Relaxed structures: Fm-3m KF(100) on Pm-3m K3AuO(100)

4 cells of KF(100) on 2 of K3AuO(100), with [001] along [001]; the film is strained by −1.7% and −1.7% in the plane and +0.8% along its normal. The learned potential PET-MAD placed the film on the substrate, for up to three pairs of terminations. DFT then relaxed up to 6 Å on each side of the interface, with the rest of the substrate held and the rest of the film rigid, and the same atoms of each slab alone.

The interface (10 Au, 28 F, 58 K and 10 O atoms), relaxed in r2SCAN+rVV10:
106
Lattice="0 5.1855 0 -10.371 0 0 0 0 57.6" pbc="T T F"
Au -0.537 0.004 6.734
K -2.517 2.596 6.664
K -7.944 0.003 8.735
K -10.331 2.594 8.969
O -2.728 2.595 9.127
O -7.795 2.593 9.243
K -2.496 0.002 9.447
K -5.277 2.589 9.568
Au -0.022 0.003 11.797
K -7.911 2.594 11.784
K -2.52 2.593 11.803
Au -5.144 0.002 11.877
K -7.778 0 14.384
K -2.593 0 14.384
O -7.778 2.593 14.384
K -5.186 2.593 14.384
O -2.593 2.593 14.384
K 0 2.593 14.384
Au -5.186 0 16.977
Au 0 0 16.977
K -7.778 2.593 16.977
K -2.593 2.593 16.977
K -7.778 0 19.57
K -2.593 0 19.57
O -7.778 2.593 19.57
K -5.186 2.593 19.57
O -2.593 2.593 19.57
K 0 2.593 19.57
Au -5.186 0 22.162
Au 0 0 22.162
K -7.778 2.593 22.162
K -2.593 2.593 22.162
K -7.778 0 24.755
K -2.593 0 24.755
O -7.778 2.593 24.755
K -5.186 2.593 24.755
O -2.593 2.593 24.755
K 0 2.593 24.755
K -7.742 2.569 27.344
K -2.676 2.583 27.346
Au -10.332 5.169 27.297
Au -5.21 5.17 27.307
K -0.077 2.568 29.701
K -7.7 5.143 29.7
O -2.582 2.571 29.865
O -7.888 2.545 30.013
K -5.133 2.548 30.036
K -2.732 5.161 30.303
Au -5.504 5.116 32.106
K -7.583 2.536 32.516
F -9.122 3.782 34.7
K -4.04 1.342 34.827
K -1.458 3.848 34.845
F -1.433 1.256 34.991
F -6.731 1.516 34.995
K -9.28 1.197 35.062
F -3.976 3.92 35.137
K -6.507 4.095 35.12
F -9.218 1.262 37.619
F -4.05 1.309 37.605
K -1.478 1.281 37.615
K -9.206 3.855 37.609
F -1.382 3.873 37.565
K -6.605 1.367 37.656
K -3.988 3.902 37.671
F -6.629 3.959 37.673
K -9.209 1.3 40.289
F -6.616 1.3 40.289
K -4.023 1.3 40.289
F -1.43 1.3 40.289
F -9.209 3.893 40.289
K -6.616 3.893 40.289
F -4.023 3.893 40.289
K -1.43 3.893 40.289
F -9.209 1.3 42.949
K -6.616 1.3 42.949
F -4.023 1.3 42.949
K -1.43 1.3 42.949
K -9.209 3.893 42.949
F -6.616 3.893 42.949
K -4.023 3.893 42.949
F -1.43 3.893 42.949
K -9.209 1.3 45.61
F -6.616 1.3 45.61
K -4.023 1.3 45.61
F -1.43 1.3 45.61
F -9.209 3.893 45.61
K -6.616 3.893 45.61
F -4.023 3.893 45.61
K -1.43 3.893 45.61
F -9.204 1.306 48.281
K -6.607 1.308 48.272
F -4.019 1.306 48.281
K -1.422 1.308 48.272
K -9.2 3.9 48.272
F -6.612 3.899 48.281
K -4.014 3.9 48.272
F -1.426 3.899 48.281
K -9.209 1.3 50.936
F -6.617 1.3 50.913
K -4.024 1.3 50.936
F -1.432 1.3 50.913
F -9.21 3.892 50.913
K -6.617 3.893 50.936
F -4.025 3.892 50.913
K -1.431 3.893 50.936

The strained slab of Fm-3m KF(100) alone (28 F and 28 K atoms), relaxed in r2SCAN+rVV10:
56
Lattice="0 5.1855 0 -10.371 0 0 0 0 30.24" pbc="T T F"
K -9.208 1.282 7.134
K -4.023 1.282 7.134
K -6.615 3.875 7.134
K -1.43 3.875 7.134
F -6.616 1.282 7.151
F -1.43 1.282 7.151
F -9.209 3.875 7.151
F -4.023 3.875 7.151
F -9.209 1.283 9.794
K -6.615 1.282 9.799
F -4.023 1.283 9.794
K -1.43 1.282 9.799
K -9.208 3.875 9.799
F -6.616 3.875 9.794
K -4.022 3.875 9.799
F -1.43 3.875 9.794
K -9.207 1.282 12.459
F -6.615 1.282 12.459
K -4.022 1.282 12.459
F -1.429 1.282 12.459
F -9.207 3.875 12.459
K -6.615 3.875 12.459
F -4.022 3.875 12.459
K -1.429 3.875 12.459
F -9.207 1.282 15.119
K -6.615 1.282 15.119
F -4.022 1.282 15.119
K -1.429 1.282 15.119
K -9.207 3.875 15.119
F -6.615 3.875 15.119
K -4.022 3.875 15.119
F -1.429 3.875 15.119
K -9.207 1.282 17.78
F -6.615 1.282 17.78
K -4.022 1.282 17.78
F -1.429 1.282 17.78
F -9.207 3.875 17.78
K -6.615 3.875 17.78
F -4.022 3.875 17.78
K -1.429 3.875 17.78
K -6.606 1.289 20.442
K -1.421 1.289 20.442
K -9.199 3.882 20.442
K -4.013 3.882 20.442
F -9.203 1.288 20.451
F -4.018 1.288 20.451
F -6.611 3.881 20.451
F -1.425 3.881 20.451
K -9.208 1.282 23.106
F -6.616 1.281 23.083
K -4.023 1.282 23.106
F -1.431 1.281 23.083
F -9.209 3.874 23.083
K -6.616 3.875 23.106
F -4.024 3.874 23.083
K -1.43 3.875 23.106
